Relaxed structures from a DFT study of Ga on Co's site at the basal ⟨a⟩ edge dislocation in Co (P63/mmc)

They can include metastable forms and reference structures, such as a clean host or a free molecule. Learned potentials proposed many of the starting structures, and made any amorphous part.

The defect in the dipole's cell (Co743Ga, net moment 1232.2 μB), relaxed in RPBE with the first 506 atoms held:
744
Lattice="39.1538 0 0 0.0682 24.4975 2.1788 0 0 8.7151" pbc="T T T"
Co 9.427 5.296 0.511
Co 12.111 5.293 0.528
Co 4.012 5.225 0.642
Co 6.728 5.303 0.561
Co 14.832 5.261 0.603
Co 38.115 0.956 0.746
Co 1.569 1.085 0.725
Co 4.181 1.202 0.7
Co 14.694 1.227 0.691
Co 6.795 1.272 0.68
Co 9.428 1.291 0.673
Co 12.07 1.279 0.676
Co 25.227 4.828 0.71
Co 27.77 4.785 0.712
Co 30.311 4.782 0.713
Co 32.853 4.818 0.712
Co 22.678 4.904 0.705
Co 35.397 4.888 0.71
Co 20.113 5.01 0.694
Co 37.952 4.985 0.704
Co 1.378 5.101 0.686
Co 17.511 5.135 0.667
Co 35.516 0.841 0.763
Co 5.88 9.446 0.857
Co 10.704 9.447 0.927
Co 8.297 9.457 0.914
Co 13.114 9.45 0.887
Co 8.098 3.301 1.234
Co 10.758 3.294 1.22
Co 2.815 3.167 1.345
Co 16.056 3.208 1.316
Co 5.452 3.277 1.287
Co 13.414 3.287 1.257
Co 31.605 2.765 1.446
Co 34.178 2.823 1.438
Co 36.756 2.914 1.421
Co 0.197 3.033 1.391
Co 18.688 3.068 1.37
Co 26.546 6.84 1.409
Co 29.05 6.818 1.407
Co 31.555 6.834 1.409
Co 24.046 6.899 1.417
Co 34.058 6.886 1.416
Co 21.556 6.989 1.432
Co 36.555 6.968 1.428
Co 39.034 7.077 1.449
Co 31.516 10.929 1.363
Co 33.972 10.98 1.388
Co 36.426 11.074 1.426
Co 36.335 15.195 1.408
Co 19.091 7.109 1.463
Co 2.326 7.209 1.496
Co 16.668 7.256 1.538
Co 38.873 11.199 1.466
Co 2.159 11.333 1.507
Co 16.831 11.371 1.524
Co 38.774 15.333 1.453
Co 2.073 15.455 1.482
Co 4.541 15.55 1.504
Co 7.018 15.61 1.521
Co 9.498 15.634 1.53
Co 11.977 15.621 1.527
Co 14.454 15.571 1.511
Co 4.726 7.351 1.606
Co 4.603 11.448 1.552
Co 7.053 11.51 1.598
Co 9.497 11.519 1.625
Co 11.937 11.513 1.614
Co 14.385 11.471 1.573
Co 7.105 7.394 1.748
Co 14.284 7.38 1.679
Co 9.499 7.357 1.81
Co 11.901 7.366 1.789
Co 8.084 5.301 2.708
Co 10.768 5.293 2.689
Co 13.466 5.29 2.739
Co 2.685 5.163 2.847
Co 16.184 5.202 2.819
Co 5.364 5.279 2.782
Co 24.104 8.946 2.848
Co 26.58 8.887 2.831
Co 29.059 8.865 2.824
Co 31.539 8.88 2.83
Co 34.017 8.931 2.846
Co 33.962 13.03 2.791
Co 36.408 13.135 2.837
Co 36.248 17.255 2.838
Co 36.815 0.895 2.934
Co 0.264 1.021 2.915
Co 2.875 1.147 2.892
Co 5.487 1.244 2.867
Co 16.001 1.18 2.883
Co 8.109 1.286 2.854
Co 10.75 1.288 2.852
Co 13.384 1.26 2.861
Co 26.499 4.802 2.89
Co 29.041 4.779 2.891
Co 31.582 4.795 2.891
Co 34.124 4.849 2.89
Co 23.953 4.862 2.887
Co 36.673 4.933 2.886
Co 0.084 5.042 2.875
Co 21.398 4.954 2.88
Co 18.818 5.07 2.862
Co 21.639 9.041 2.872
Co 36.488 9.019 2.867
Co 38.945 9.135 2.894
Co 19.189 9.169 2.905
Co 2.234 9.27 2.934
Co 38.848 13.268 2.879
Co 2.138 13.397 2.919
Co 16.854 13.429 2.932
Co 38.682 17.392 2.898
Co 2 17.507 2.923
Co 4.494 17.596 2.936
Co 14.507 17.618 2.94
Co 6.996 17.656 2.944
Co 9.501 17.681 2.947
Co 12.005 17.668 2.946
Co 1.774 21.559 2.94
Co 4.356 21.657 2.92
Co 6.929 21.723 2.91
Co 12.077 21.736 2.91
Co 14.652 21.68 2.919
Co 9.502 21.751 2.907
Co 34.22 0.796 2.95
Co 16.754 9.315 2.956
Co 4.665 9.403 2.997
Co 14.325 9.43 3.032
Co 4.591 13.5 2.958
Co 14.402 13.522 2.971
Co 7.047 13.562 2.987
Co 9.499 13.581 2.998
Co 11.949 13.57 2.994
Co 35.703 21.3 3.024
Co 38.328 21.434 2.974
Co 9.501 9.449 3.107
Co 7.091 9.462 3.068
Co 11.908 9.45 3.091
Co 6.774 3.299 3.437
Co 9.428 3.297 3.399
Co 12.088 3.293 3.412
Co 1.503 3.099 3.549
Co 17.375 3.14 3.523
Co 4.133 3.23 3.496
Co 14.736 3.26 3.465
Co 32.892 2.789 3.622
Co 35.466 2.864 3.609
Co 38.051 2.971 3.586
Co 27.798 6.824 3.586
Co 30.302 6.821 3.586
Co 22.799 6.94 3.602
Co 25.295 6.865 3.591
Co 32.807 6.855 3.591
Co 35.308 6.923 3.6
Co 20.319 7.046 3.622
Co 37.798 7.02 3.615
Co 1.109 7.141 3.646
Co 32.744 10.949 3.552
Co 35.2 11.022 3.585
Co 37.65 11.134 3.625
Co 35.12 15.127 3.555
Co 37.553 15.265 3.612
Co 0.845 15.397 3.647
Co 3.142 19.59 3.646
Co 5.689 19.667 3.643
Co 8.231 19.712 3.642
Co 10.772 19.718 3.642
Co 13.314 19.685 3.644
Co 36.955 23.383 3.635
Co 0.411 23.512 3.613
Co 3.012 23.633 3.595
Co 5.606 23.722 3.579
Co 13.402 23.739 3.573
Co 15.998 23.662 3.589
Co 8.2 23.768 3.565
Co 10.802 23.773 3.561
Co 17.873 7.18 3.671
Co 3.531 7.281 3.721
Co 0.939 11.266 3.665
Co 18.051 11.304 3.68
Co 3.38 11.396 3.708
Co 15.61 11.429 3.727
Co 3.305 15.506 3.672
Co 15.69 15.533 3.68
Co 5.779 15.585 3.692
Co 8.258 15.627 3.706
Co 10.738 15.632 3.709
Co 13.216 15.601 3.699
Co 37.147 19.369 3.677
Co 0.583 19.487 3.654
Co 34.343 23.275 3.661
Co 15.473 7.331 3.782
Co 5.828 11.487 3.755
Co 8.277 11.519 3.794
Co 10.717 11.517 3.803
Co 13.16 11.499 3.775
Co 5.916 7.396 3.861
Co 13.095 7.382 3.925
Co 8.299 7.373 3.97
Co 10.701 7.354 3.988
Co 6.728 5.302 4.919
Co 9.427 5.296 4.868
Co 12.111 5.294 4.886
Co 14.694 1.227 5.049
Co 6.795 1.272 5.037
Co 9.428 1.291 5.031
Co 12.07 1.279 5.034
Co 1.378 5.101 5.043
Co 17.511 5.135 5.024
Co 4.011 5.226 4.999
Co 14.831 5.261 4.96
Co 25.342 8.911 5.017
Co 27.82 8.871 5.004
Co 30.299 8.868 5.004
Co 32.779 8.901 5.016
Co 22.87 8.989 5.038
Co 35.254 8.971 5.035
Co 35.186 13.076 4.993
Co 37.628 13.2 5.037
Co 35.048 17.182 4.961
Co 35.516 0.841 5.121
Co 38.115 0.956 5.104
Co 1.569 1.085 5.083
Co 4.181 1.202 5.058
Co 25.227 4.828 5.067
Co 27.77 4.785 5.07
Co 30.311 4.782 5.07
Co 32.853 4.818 5.07
Co 22.678 4.904 5.063
Co 35.397 4.888 5.068
Co 20.113 5.01 5.052
Co 37.952 4.985 5.061
Co 20.412 9.102 5.065
Co 37.719 9.074 5.058
Co 1.014 9.201 5.09
Co 17.97 9.241 5.106
Co 3.45 9.34 5.14
Co 0.915 13.334 5.078
Co 3.363 13.453 5.117
Co 15.628 13.481 5.131
Co 37.459 17.326 5.054
Co 0.76 17.452 5.092
Co 3.245 17.555 5.109
Co 5.744 17.63 5.119
Co 13.257 17.647 5.123
Co 8.248 17.673 5.125
Co 10.753 17.679 5.126
Co 0.477 21.499 5.134
Co 3.067 21.612 5.108
Co 5.642 21.695 5.093
Co 8.215 21.742 5.087
Co 10.789 21.749 5.087
Co 13.364 21.713 5.092
Co 5.88 9.446 5.214
Co 15.539 9.382 5.171
Co 13.114 9.45 5.245
Co 5.819 13.536 5.153
Co 8.274 13.576 5.174
Co 10.724 13.579 5.176
Co 13.175 13.552 5.164
Co 37.018 21.367 5.176
Co 10.704 9.447 5.285
Co 8.297 9.457 5.272
Co 5.452 3.278 5.645
Co 8.099 3.301 5.591
Co 10.759 3.294 5.577
Co 13.414 3.287 5.615
Co 0.197 3.033 5.748
Co 18.688 3.068 5.727
Co 2.815 3.167 5.703
Co 16.056 3.208 5.674
Co 31.516 10.929 5.72
Co 33.972 10.98 5.746
Co 6.902 23.75 5.75
Co 9.5 23.775 5.739
Co 12.103 23.761 5.744
Co 31.605 2.765 5.803
Co 34.178 2.823 5.795
Co 36.756 2.914 5.778
Co 26.546 6.84 5.767
Co 29.05 6.818 5.765
Co 31.555 6.834 5.767
Co 24.046 6.899 5.774
Co 34.058 6.886 5.774
Co 21.556 6.989 5.789
Co 36.555 6.968 5.786
Co 19.091 7.109 5.82
Co 39.034 7.077 5.806
Co 36.426 11.074 5.784
Co 38.873 11.199 5.823
Co 36.335 15.195 5.766
Co 38.774 15.333 5.81
Co 2.073 15.455 5.839
Co 38.447 19.429 5.842
Co 1.865 19.542 5.828
Co 4.416 19.633 5.823
Co 6.96 19.694 5.821
Co 9.501 19.72 5.82
Co 12.043 19.706 5.822
Co 14.587 19.655 5.824
Co 35.649 23.324 5.827
Co 38.261 23.447 5.803
Co 1.712 23.575 5.783
Co 4.309 23.683 5.766
Co 14.7 23.706 5.76
Co 2.326 7.209 5.854
Co 16.668 7.256 5.895
Co 2.159 11.333 5.865
Co 4.603 11.448 5.91
Co 16.831 11.371 5.882
Co 14.385 11.471 5.93
Co 4.541 15.55 5.861
Co 7.018 15.61 5.879
Co 9.498 15.634 5.888
Co 11.977 15.621 5.884
Co 14.454 15.571 5.869
Co 35.831 19.305 5.878
Co 4.726 7.352 5.964
Co 14.284 7.38 6.036
Co 7.053 11.51 5.956
Co 9.497 11.519 5.982
Co 11.937 11.513 5.972
Co 7.105 7.393 6.106
Co 11.901 7.366 6.147
Co 9.498 7.357 6.167
Co 10.768 5.293 7.047
Co 5.364 5.28 7.14
Co 8.084 5.301 7.065
Co 13.467 5.29 7.097
Co 33.962 13.03 7.148
Co 2.875 1.147 7.249
Co 5.487 1.244 7.225
Co 16.001 1.18 7.24
Co 8.109 1.286 7.211
Co 10.75 1.288 7.21
Co 13.385 1.26 7.218
Co 26.499 4.802 7.247
Co 29.041 4.779 7.249
Co 31.582 4.795 7.249
Co 34.124 4.849 7.248
Co 23.953 4.862 7.244
Co 36.673 4.933 7.244
Co 0.084 5.042 7.233
Co 21.398 4.954 7.237
Co 18.818 5.07 7.22
Co 2.685 5.163 7.205
Co 16.184 5.202 7.176
Co 24.104 8.946 7.205
Co 26.58 8.887 7.188
Co 29.059 8.865 7.181
Co 31.539 8.88 7.188
Co 34.017 8.931 7.204
Co 21.639 9.041 7.229
Co 36.488 9.019 7.225
Co 36.408 13.135 7.194
Co 38.848 13.268 7.237
Co 36.248 17.255 7.195
Co 34.22 0.796 7.308
Co 36.815 0.895 7.292
Co 0.264 1.021 7.273
Co 38.945 9.135 7.252
Co 19.189 9.169 7.262
Co 2.234 9.27 7.291
Co 16.754 9.314 7.314
Co 2.138 13.397 7.276
Co 16.854 13.429 7.289
Co 4.591 13.5 7.315
Co 14.402 13.522 7.328
Co 7.047 13.562 7.345
Co 38.682 17.392 7.256
Co 2 17.507 7.28
Co 4.494 17.596 7.293
Co 14.507 17.618 7.297
Co 6.996 17.656 7.302
Co 9.501 17.681 7.305
Co 12.005 17.668 7.304
Co 38.328 21.434 7.332
Co 1.774 21.558 7.298
Co 4.356 21.658 7.278
Co 6.929 21.723 7.268
Co 12.077 21.736 7.267
Co 14.652 21.68 7.276
Co 9.502 21.751 7.265
Co 4.665 9.403 7.354
Co 14.325 9.43 7.389
Co 7.091 9.461 7.426
Co 11.908 9.45 7.449
Co 9.499 13.581 7.356
Co 11.949 13.57 7.351
Co 35.703 21.3 7.382
Co 9.501 9.449 7.464
Co 6.773 3.299 7.794
Co 9.428 3.296 7.756
Co 12.088 3.293 7.769
Co 14.736 3.26 7.823
Co 38.051 2.971 7.944
Co 1.503 3.099 7.906
Co 17.375 3.14 7.881
Co 4.133 3.23 7.853
Co 27.798 6.824 7.944
Co 30.302 6.821 7.944
Co 25.295 6.865 7.948
Co 32.807 6.855 7.948
Co 32.744 10.949 7.909
Co 35.2 11.022 7.943
Co 35.12 15.127 7.912
Co 5.605 23.722 7.937
Co 13.402 23.739 7.93
Co 15.998 23.662 7.947
Co 8.2 23.768 7.922
Co 10.802 23.773 7.919
Co 32.892 2.789 7.979
Co 35.466 2.864 7.967
Co 22.799 6.94 7.959
Co 35.308 6.923 7.958
Co 20.319 7.046 7.98
Co 37.798 7.02 7.973
Co 1.109 7.141 8.003
Co 17.873 7.18 8.028
Co 37.65 11.134 7.982
Co 0.939 11.266 8.022
Co 18.051 11.304 8.037
Co 37.553 15.265 7.969
Co 0.845 15.397 8.005
Co 3.305 15.506 8.03
Co 15.69 15.532 8.037
Co 5.779 15.585 8.049
Co 37.147 19.368 8.035
Co 0.583 19.487 8.012
Co 3.142 19.59 8.003
Co 5.689 19.667 8
Co 8.231 19.712 7.999
Co 10.772 19.718 8
Co 13.314 19.685 8.001
Co 34.343 23.275 8.018
Co 36.955 23.383 7.993
Co 0.411 23.512 7.971
Co 3.012 23.633 7.953
Co 3.531 7.281 8.078
Co 15.473 7.33 8.139
Co 3.38 11.396 8.066
Co 15.61 11.429 8.085
Co 5.828 11.487 8.112
Co 13.16 11.5 8.132
Co 8.258 15.627 8.063
Co 10.738 15.632 8.067
Co 13.216 15.601 8.056
Co 5.916 7.397 8.218
Co 8.276 11.519 8.152
Co 10.717 11.517 8.16
Co 8.298 7.372 8.327
Co 10.701 7.354 8.346
Co 13.095 7.382 8.282
Co 35.186 13.076 9.35
Co 35.048 17.182 9.318
Co 25.342 8.911 9.374
Co 27.82 8.871 9.362
Co 30.299 8.868 9.361
Co 32.779 8.901 9.373
Co 22.87 8.989 9.395
Co 35.254 8.971 9.392
Co 20.412 9.102 9.423
Co 37.719 9.074 9.416
Co 1.014 9.201 9.448
Co 37.628 13.2 9.395
Co 0.915 13.334 9.435
Co 37.459 17.326 9.411
Co 0.76 17.452 9.449
Co 5.642 21.695 9.45
Co 8.215 21.742 9.444
Co 10.789 21.749 9.444
Co 13.364 21.713 9.449
Co 17.97 9.241 9.464
Co 3.45 9.34 9.498
Co 15.539 9.382 9.529
Co 3.363 13.453 9.475
Co 5.819 13.536 9.511
Co 15.628 13.481 9.489
Co 8.274 13.576 9.531
Co 10.724 13.579 9.534
Co 13.175 13.551 9.521
Co 3.245 17.555 9.466
Co 5.744 17.63 9.477
Co 13.257 17.647 9.48
Co 8.248 17.673 9.482
Co 10.753 17.679 9.484
Co 37.018 21.367 9.533
Co 0.477 21.499 9.492
Co 3.066 21.612 9.465
Co 1.712 23.575 10.14
Co 4.309 23.683 10.124
Co 6.902 23.75 10.108
Co 14.7 23.706 10.117
Co 9.5 23.776 10.097
Co 12.103 23.761 10.102
Co 35.831 19.305 10.236
Co 38.447 19.429 10.2
Co 1.865 19.542 10.185
Co 4.416 19.632 10.18
Co 6.96 19.694 10.178
Co 9.501 19.72 10.178
Co 12.043 19.706 10.179
Co 14.587 19.655 10.181
Co 35.649 23.324 10.184
Co 38.261 23.447 10.16
Co 19.924 0.988 0.742
Co 17.309 1.121 0.717
Co 27.726 0.736 0.794
Co 30.329 0.729 0.793
Co 25.127 0.776 0.779
Co 32.925 0.763 0.779
Co 22.531 0.866 0.762
Co 24.244 15.075 1.34
Co 29.032 2.75 1.448
Co 23.881 2.838 1.433
Co 26.456 2.773 1.444
Co 21.295 2.939 1.409
Co 26.615 10.936 1.365
Co 29.065 10.918 1.356
Co 24.161 10.994 1.391
Co 21.711 11.098 1.433
Co 21.812 15.217 1.411
Co 19.269 11.233 1.478
Co 19.375 15.363 1.458
Co 16.922 15.483 1.488
Co 29.085 17.14 2.55
Co 26.691 17.097 2.596
Co 31.48 17.113 2.585
Co 26.628 12.988 2.749
Co 29.07 12.979 2.729
Co 31.512 12.982 2.747
Co 24.29 17.112 2.716
Co 33.857 17.119 2.711
Co 24.179 13.041 2.794
Co 21.736 13.158 2.84
Co 21.899 17.279 2.84
Co 21.228 0.922 2.93
Co 18.617 1.055 2.909
Co 19.297 13.3 2.886
Co 19.469 17.421 2.899
Co 16.998 17.534 2.925
Co 17.232 21.588 2.936
Co 26.424 0.749 2.967
Co 29.028 0.726 2.974
Co 31.628 0.74 2.966
Co 23.83 0.813 2.95
Co 22.457 21.322 3.022
Co 19.831 21.466 2.969
Co 27.768 21.21 3.129
Co 30.42 21.202 3.125
Co 33.067 21.208 3.08
Co 25.11 21.255 3.093
Co 27.87 15.049 3.433
Co 30.279 15.043 3.435
Co 27.841 10.923 3.537
Co 30.29 10.919 3.536
Co 25.456 15.05 3.485
Co 32.692 15.041 3.482
Co 25.169 2.801 3.618
Co 27.744 2.756 3.625
Co 30.319 2.753 3.626
Co 22.59 2.884 3.601
Co 19.995 3.001 3.57
Co 22.935 11.041 3.59
Co 25.389 10.96 3.554
Co 20.489 11.163 3.634
Co 23.03 15.152 3.556
Co 20.596 15.292 3.615
Co 15.859 19.616 3.647
Co 21.216 23.411 3.628
Co 18.6 23.546 3.606
Co 18.151 15.427 3.653
Co 34.494 19.244 3.731
Co 21.001 19.396 3.674
Co 18.416 19.518 3.653
Co 26.454 23.229 3.68
Co 29.094 23.213 3.683
Co 31.73 23.22 3.678
Co 23.832 23.289 3.661
Co 31.778 19.195 3.812
Co 23.645 19.254 3.755
Co 26.462 19.196 3.854
Co 29.105 19.2 3.858
Co 27.884 17.129 4.741
Co 30.285 17.133 4.735
Co 25.488 17.116 4.818
Co 32.67 17.098 4.818
Co 25.404 13.007 4.949
Co 27.85 12.981 4.914
Co 30.29 12.978 4.913
Co 32.736 12.998 4.946
Co 22.956 13.096 4.996
Co 20.516 13.227 5.042
Co 23.104 17.192 4.968
Co 30.33 0.728 5.149
Co 25.127 0.776 5.139
Co 32.925 0.763 5.137
Co 22.529 0.863 5.119
Co 19.923 0.987 5.098
Co 17.308 1.121 5.075
Co 18.076 13.367 5.088
Co 20.694 17.354 5.055
Co 18.238 17.481 5.093
Co 15.754 17.58 5.112
Co 18.528 21.531 5.128
Co 15.94 21.639 5.104
Co 27.727 0.732 5.151
Co 34.386 21.243 5.23
Co 23.781 21.265 5.238
Co 21.141 21.394 5.169
Co 26.426 21.213 5.295
Co 29.088 21.205 5.311
Co 31.746 21.198 5.285
Co 26.666 15.042 5.632
Co 29.075 15.049 5.607
Co 31.483 15.037 5.633
Co 26.615 10.936 5.722
Co 29.065 10.918 5.714
Co 24.161 10.995 5.749
Co 24.245 15.088 5.698
Co 33.905 15.071 5.697
Co 29.032 2.749 5.805
Co 23.881 2.837 5.789
Co 26.457 2.773 5.801
Co 21.295 2.939 5.766
Co 21.711 11.098 5.79
Co 19.269 11.233 5.835
Co 21.813 15.217 5.768
Co 19.376 15.363 5.814
Co 16.923 15.484 5.846
Co 19.705 19.459 5.838
Co 17.136 19.57 5.828
Co 22.521 23.349 5.821
Co 19.905 23.479 5.794
Co 17.297 23.608 5.776
Co 22.323 19.327 5.871
Co 27.771 23.218 5.859
Co 30.414 23.21 5.86
Co 33.038 23.24 5.85
Co 25.14 23.254 5.854
Co 25.029 19.222 5.953
Co 27.737 19.202 6.018
Co 30.429 19.2 6.019
Co 33.135 19.203 5.952
Co 26.678 17.115 6.939
Co 29.078 17.146 6.905
Co 31.478 17.114 6.943
Co 26.629 12.989 7.107
Co 29.07 12.979 7.088
Co 31.512 12.982 7.105
Co 24.3 17.138 7.069
Co 33.857 17.119 7.069
Co 24.179 13.044 7.15
Co 21.735 13.157 7.197
Co 19.297 13.299 7.243
Co 21.903 17.278 7.194
Co 29.029 0.728 7.331
Co 31.628 0.741 7.323
Co 23.828 0.814 7.306
Co 26.426 0.75 7.323
Co 21.227 0.924 7.288
Co 18.616 1.056 7.266
Co 19.469 17.421 7.256
Co 16.998 17.534 7.283
Co 19.827 21.468 7.324
Co 17.231 21.589 7.293
Co 33.068 21.208 7.438
Co 22.445 21.328 7.37
Co 25.106 21.214 7.451
Co 27.774 21.21 7.477
Co 30.424 21.203 7.481
Co 27.873 15.05 7.793
Co 30.279 15.044 7.791
Co 32.692 15.041 7.84
Co 25.458 15.056 7.84
Co 19.995 3.001 7.928
Co 27.841 10.923 7.894
Co 30.29 10.919 7.894
Co 22.935 11.041 7.947
Co 25.388 10.959 7.911
Co 23.029 15.145 7.913
Co 25.169 2.801 7.975
Co 27.745 2.756 7.982
Co 30.32 2.753 7.984
Co 22.589 2.884 7.958
Co 20.489 11.163 7.991
Co 20.596 15.292 7.972
Co 18.151 15.427 8.01
Co 20.989 19.396 8.024
Co 18.415 19.517 8.011
Co 15.859 19.616 8.004
Co 26.457 23.225 8.034
Co 29.095 23.213 8.04
Co 31.729 23.221 8.036
Co 23.825 23.29 8.012
Co 21.21 23.412 7.986
Co 18.599 23.546 7.964
Co 26.445 19.204 8.148
Co 34.494 19.244 8.088
Co 23.61 19.258 8.051
Co 29.097 19.207 8.2
Co 31.776 19.196 8.17
Co 27.875 17.142 9.094
Co 30.279 17.132 9.092
Co 25.484 17.076 9.173
Co 32.667 17.1 9.176
Co 25.405 13.005 9.305
Co 27.851 12.98 9.27
Co 30.291 12.979 9.27
Co 32.737 12.998 9.304
Co 23.101 17.184 9.316
Co 22.954 13.092 9.352
Co 20.515 13.228 9.399
Co 18.076 13.367 9.445
Co 20.689 17.351 9.41
Co 18.238 17.482 9.451
Co 15.754 17.579 9.469
Co 21.133 21.398 9.525
Co 18.527 21.53 9.487
Co 15.94 21.639 9.462
Co 26.463 21.246 9.636
Co 31.745 21.198 9.644
Co 34.386 21.243 9.588
Co 23.748 21.306 9.572
Co 29.1 21.212 9.664
Co 26.666 15.039 9.988
Co 31.483 15.037 9.99
Co 29.074 15.05 9.963
Co 33.905 15.072 10.054
Co 17.297 23.608 10.134
Co 22.276 19.318 10.22
Co 19.706 19.458 10.198
Co 17.134 19.57 10.186
Co 27.777 23.218 10.219
Co 30.416 23.215 10.219
Co 33.039 23.241 10.208
Co 22.517 23.345 10.18
Co 25.139 23.255 10.203
Co 19.903 23.48 10.154
Ga 25.039 19.23 10.303
Co 33.138 19.204 10.309
Co 27.82 19.202 10.387
Co 30.424 19.199 10.376
